Relaxed structures: P63/mmc Mg(0001) on Pm-3m ErMg(100)

5 cells of Mg(0001) on 3 of ErMg(100), with [1-100] along [011]; the film is strained by +1.2% and −2.6% in the plane and +0.4% along its normal. The learned potential PET-MAD placed the film on the substrate, for up to three pairs of terminations. DFT then relaxed up to 6 Å on each side of the interface, with the rest of the substrate held and the rest of the film rigid, and the same atoms of each slab alone.

The interface (12 Er and 37 Mg atoms), relaxed in r2SCAN+rVV10:
49
Lattice="3.7485 3.7485 0 -7.497 3.7485 0 0 0 40.32" pbc="T T F"
Mg -1.874 1.874 6.787
Mg 1.874 1.874 6.787
Mg -1.874 5.623 6.787
Er -3.75 3.749 8.772
Er -0.002 3.749 8.772
Er 3.747 3.749 8.772
Mg -1.873 1.874 10.713
Mg -5.621 5.622 10.713
Mg -1.873 5.622 10.713
Er 0 0 12.617
Er -3.749 3.748 12.617
Er 0 3.748 12.617
Mg -1.874 1.874 14.491
Mg 1.874 1.874 14.491
Mg -1.874 5.623 14.491
Er -0.009 0.009 16.361
Er 0.012 3.736 16.368
Er -3.749 3.751 16.388
Mg -1.908 1.902 18.221
Mg -5.594 5.595 18.217
Mg -1.868 5.62 18.238
Er -0.014 0.017 20.009
Er 0.013 3.724 20.048
Er -3.745 3.754 20.272
Mg -1.576 1.551 22.422
Mg 1.654 2.07 22.375
Mg -2.89 6.587 22.942
Mg -0.744 4.433 23.078
Mg -3.719 3.659 23.4
Mg 0.298 0.977 25.496
Mg 1.075 3.955 25.56
Mg -1.934 3.149 25.724
Mg -4.253 5.478 25.702
Mg -1.273 6.145 25.737
Mg -1.423 1.472 28.262
Mg 1.576 2.222 28.262
Mg -3.672 3.721 28.262
Mg -0.674 4.471 28.262
Mg -2.923 6.72 28.262
Mg 0.288 0.931 30.865
Mg -1.961 3.18 30.865
Mg 1.037 3.93 30.865
Mg -4.21 5.43 30.865
Mg -1.212 6.179 30.865
Mg -1.424 1.472 33.49
Mg 1.575 2.222 33.49
Mg -3.673 3.721 33.49
Mg -0.674 4.471 33.49
Mg -2.923 6.72 33.49

The slab of Pm-3m ErMg(100) alone (12 Er and 12 Mg atoms), relaxed in r2SCAN+rVV10:
24
Lattice="3.7485 3.7485 0 -7.497 3.7485 0 0 0 26.88" pbc="T T F"
Mg -1.874 1.874 6.72
Mg 1.874 1.874 6.72
Mg -1.874 5.623 6.72
Er -3.75 3.749 8.706
Er -0.002 3.749 8.706
Er 3.747 3.749 8.706
Mg -1.873 1.874 10.647
Mg -5.621 5.622 10.647
Mg -1.873 5.622 10.647
Er 0 0 12.55
Er -3.749 3.748 12.55
Er 0 3.748 12.55
Mg -1.874 1.874 14.424
Mg 1.874 1.874 14.424
Mg -1.874 5.623 14.424
Er 0 0 16.314
Er -3.748 3.748 16.314
Er 0 3.748 16.314
Mg -1.874 1.874 18.167
Mg 1.875 1.874 18.167
Mg -1.874 5.623 18.167
Er 0 0 19.955
Er -3.748 3.748 19.955
Er 0.001 3.748 19.955

The strained slab of P63/mmc Mg(0001) alone (25 Mg atoms), relaxed in r2SCAN+rVV10:
25
Lattice="3.7485 3.7485 0 -7.497 3.7485 0 0 0 24" pbc="T T F"
Mg -1.419 1.459 6.726
Mg 1.58 2.209 6.725
Mg -3.668 3.708 6.725
Mg -0.669 4.458 6.725
Mg -2.918 6.707 6.726
Mg 0.288 0.928 9.399
Mg -1.961 3.178 9.399
Mg 1.037 3.927 9.398
Mg -4.21 5.427 9.398
Mg -1.212 6.176 9.399
Mg -1.415 1.465 11.996
Mg 1.584 2.215 11.996
Mg -3.664 3.714 11.996
Mg -0.666 4.464 11.996
Mg -2.915 6.713 11.996
Mg 0.296 0.924 14.599
Mg -1.953 3.173 14.599
Mg 1.045 3.923 14.599
Mg -4.202 5.422 14.599
Mg -1.204 6.172 14.599
Mg -1.416 1.465 17.224
Mg 1.583 2.214 17.224
Mg -3.665 3.714 17.224
Mg -0.666 4.463 17.224
Mg -2.915 6.713 17.224

The interface (12 Er and 37 Mg atoms), relaxed in r2SCAN+rVV10:
49
Lattice="3.7485 3.7485 0 -7.497 3.7485 0 0 0 40.32" pbc="T T F"
Er -0.003 0.002 7.038
Er -3.752 3.751 7.038
Er -0.003 3.751 7.038
Mg -1.875 1.878 8.908
Mg 1.874 1.878 8.908
Mg -1.875 5.626 8.908
Er -3.754 3.75 10.834
Er -0.006 3.75 10.834
Er 3.743 3.75 10.834
Mg -1.874 1.874 12.767
Mg 1.874 1.874 12.767
Mg -1.874 5.623 12.767
Er 0 0 14.641
Er -3.749 3.748 14.641
Er 0 3.748 14.641
Mg -1.887 1.856 16.478
Mg 1.862 1.87 16.479
Mg -1.856 5.639 16.466
Er -0.04 3.73 18.331
Er -3.717 3.781 18.33
Er -3.752 7.471 18.333
Mg -1.958 1.742 20.285
Mg 1.796 1.85 20.296
Mg -1.714 5.776 20.338
Mg -0.433 2.714 22.659
Mg 2.536 3.456 22.742
Mg -3.56 1.889 22.884
Mg -5.782 4.052 22.885
Mg -2.884 4.797 22.855
Mg -1.826 1.361 25.439
Mg 1.164 2.119 25.425
Mg -1.085 4.345 25.448
Mg -4.089 3.596 25.494
Mg -3.348 6.604 25.465
Mg -3.537 1.897 28.059
Mg -0.538 2.646 28.059
Mg 2.461 3.396 28.059
Mg -5.786 4.146 28.059
Mg -2.787 4.895 28.059
Mg -1.826 1.355 30.662
Mg 1.173 2.105 30.662
Mg -4.075 3.605 30.662
Mg -1.076 4.354 30.662
Mg -3.325 6.603 30.662
Mg -3.537 1.896 33.286
Mg -0.538 2.646 33.286
Mg 2.461 3.395 33.286
Mg -5.786 4.145 33.286
Mg -2.787 4.895 33.286

The slab of Pm-3m ErMg(100) alone (12 Er and 12 Mg atoms), relaxed in r2SCAN+rVV10:
24
Lattice="3.7485 3.7485 0 -7.497 3.7485 0 0 0 26.88" pbc="T T F"
Er -0.003 0.002 6.73
Er -3.752 3.751 6.73
Er -0.003 3.751 6.73
Mg -1.875 1.878 8.599
Mg 1.874 1.878 8.599
Mg -1.875 5.626 8.599
Er -3.754 3.75 10.526
Er -0.006 3.75 10.526
Er 3.743 3.75 10.526
Mg -1.874 1.874 12.458
Mg 1.874 1.874 12.458
Mg -1.874 5.623 12.458
Er 0 0 14.332
Er -3.749 3.748 14.332
Er 0 3.748 14.332
Mg -1.876 1.878 16.204
Mg 1.873 1.877 16.202
Mg -1.876 5.623 16.205
Er -0.003 0.006 18.102
Er 0.002 3.749 18.1
Er -3.755 3.753 18.099
Mg -1.885 1.896 20.099
Mg -5.617 5.619 20.104
Mg -1.88 5.619 20.094
